Relaxed crystal structures

CePtSn (Pnma), relaxed in r2SCAN:
{"group": "Pnma", "cell": {"a": 7.494, "b": 4.658, "c": 8.036}, "sites": [["Ce", "4c", 0.0133, 0.25, 0.6973], ["Pt", "4c", 0.2859, 0.25, 0.411], ["Sn", "4c", 0.1757, 0.25, 0.0842]]}

LaPtSn (Imm2), relaxed in r2SCAN:
{"group": "Imm2", "cell": {"a": 4.75, "b": 7.717, "c": 8.052}, "sites": [["La", "2a", 0, 0, 0.54], ["La", "2b", 0, 0.5, 0.4685], ["Sn", "4d", 0, 0.203, 0.1667], ["Pt", "4d", 0, 0.2723, 0.8305]]}

LaPtSn (P-6m2), relaxed in r2SCAN:
{"group": "P-6m2", "cell": {"a": 4.702, "c": 7.829}, "sites": [["La", "1a", 0, 0, 0], ["La", "1b", 0, 0, 0.5], ["Pt", "2h", "1/3", "2/3", 0.2607], ["Sn", "2i", "2/3", "1/3", 0.238]]}

LaPdSn (Imm2), relaxed in r2SCAN:
{"group": "Imm2", "cell": {"a": 4.77, "b": 7.67, "c": 8.145}, "sites": [["La", "2a", 0, 0, 0.538], ["La", "2b", 0, 0.5, 0.471], ["Sn", "4d", 0, 0.2054, 0.1688], ["Pd", "4d", 0, 0.2763, 0.8348]]}

LaPtSn (Cmc21), relaxed in r2SCAN:
{"group": "Cmc2_1", "cell": {"a": 7.78, "b": 9.332, "c": 8.197}, "sites": [["La", "4a", 0, 0.1442, 0.515], ["La", "4a", 0, 0.5931, 0.4749], ["Sn", "8b", 0.2044, 0.1316, 0.1668], ["Pt", "8b", 0.2366, 0.1205, 0.8365]]}

CePtSn (Cmc21), relaxed in r2SCAN:
{"group": "Cmc2_1", "cell": {"a": 7.601, "b": 9.207, "c": 8.196}, "sites": [["Ce", "4a", 0, 0.1464, 0.515], ["Ce", "4a", 0, 0.5938, 0.4762], ["Sn", "8b", 0.2061, 0.1303, 0.1705], ["Pt", "8b", 0.2287, 0.1226, 0.8422]]}
